Relaxed point defects in MnIr4 (I4/m)

Each is one defect in a periodic cell, named by the atoms that it adds and removes. Nearby atoms may have rearranged, and its site needn't be the most stable one. Unless it was free, the lattice is the bulk crystal's, which may come from another functional.

One Ir vacancy (Ir47Mn12, net moment 0.3 μB), relaxed in r2SCAN:
59
Lattice="-6.0439 6.0439 -3.8375 6.0439 6.0439 -3.8375 0 -6.0439 -7.675" pbc="T T T"
Ir 0.603 4.219 -13.434
Mn -0.014 -0.004 -11.495
Ir -2.412 1.176 -11.511
Ir 3.666 1.201 -11.516
Ir 1.196 2.403 -11.513
Ir -1.228 3.629 -11.513
Ir 2.408 4.844 -11.519
Mn 0.007 6.033 -11.509
Ir 0.62 -1.817 -9.578
Ir -1.83 -0.623 -9.586
Ir 4.222 -0.626 -9.6
Ir -4.221 0.625 -9.574
Ir 1.83 0.624 -9.599
Ir -0.622 1.823 -9.59
Ir 5.471 1.834 -9.631
Mn -3.08 3.008 -9.65
Mn 3.024 3.03 -9.604
Ir 0.61 4.223 -9.595
Ir -1.825 5.419 -9.588
Ir 1.838 6.674 -9.584
Ir -0.61 7.859 -9.598
Mn 2.96 -3.043 -9.527
Mn 0.037 -5.977 -7.677
Ir -1.191 -2.436 -7.679
Ir 2.389 -1.188 -7.679
Mn 0.002 -0.014 -7.677
Ir -2.398 1.201 -7.672
Ir 3.657 1.193 -7.693
Ir -4.846 2.405 -7.697
Ir 1.198 2.407 -7.678
Ir -1.193 3.638 -7.678
Ir 4.839 3.631 -7.68
Ir -3.643 4.85 -7.672
Ir 2.405 4.845 -7.676
Mn 0.002 6.046 -7.67
Ir -2.399 7.249 -7.676
Ir 1.197 8.45 -7.67
Ir -1.199 9.683 -7.672
Ir 0.62 -1.822 -5.778
Ir -1.818 -0.624 -5.76
Ir 1.844 0.631 -5.772
Ir -0.611 1.821 -5.751
Mn -3.022 3.024 -5.752
Mn 3.024 3.026 -5.756
Ir -5.435 4.217 -5.752
Ir 0.62 4.221 -5.754
Ir -1.834 5.423 -5.758
Ir 4.224 5.421 -5.753
Ir -4.227 6.661 -5.781
Ir 1.823 6.663 -5.751
Ir -0.625 7.865 -5.751
Mn 0.006 -0.018 -3.861
Ir -2.387 1.203 -3.821
Ir 1.194 2.404 -3.813
Ir -1.203 3.644 -3.834
Ir 2.408 4.843 -3.834
Ir -3.652 4.874 -3.832
Ir -0.576 1.841 -1.887
Mn -3.022 3.022 -1.922
